Relaxed crystal structures

Zr4C3N (R-3m), relaxed in r2SCAN:
{"group": "R-3m", "cell": {"a": 3.314, "c": 32.417}, "sites": [["Zr", "6c", 0, 0, 0.1241], ["Zr", "6c", 0, 0, 0.3745], ["C", "3a", 0, 0, 0], ["C", "6c", 0, 0, 0.2481], ["N", "3b", 0, 0, 0.5]]}
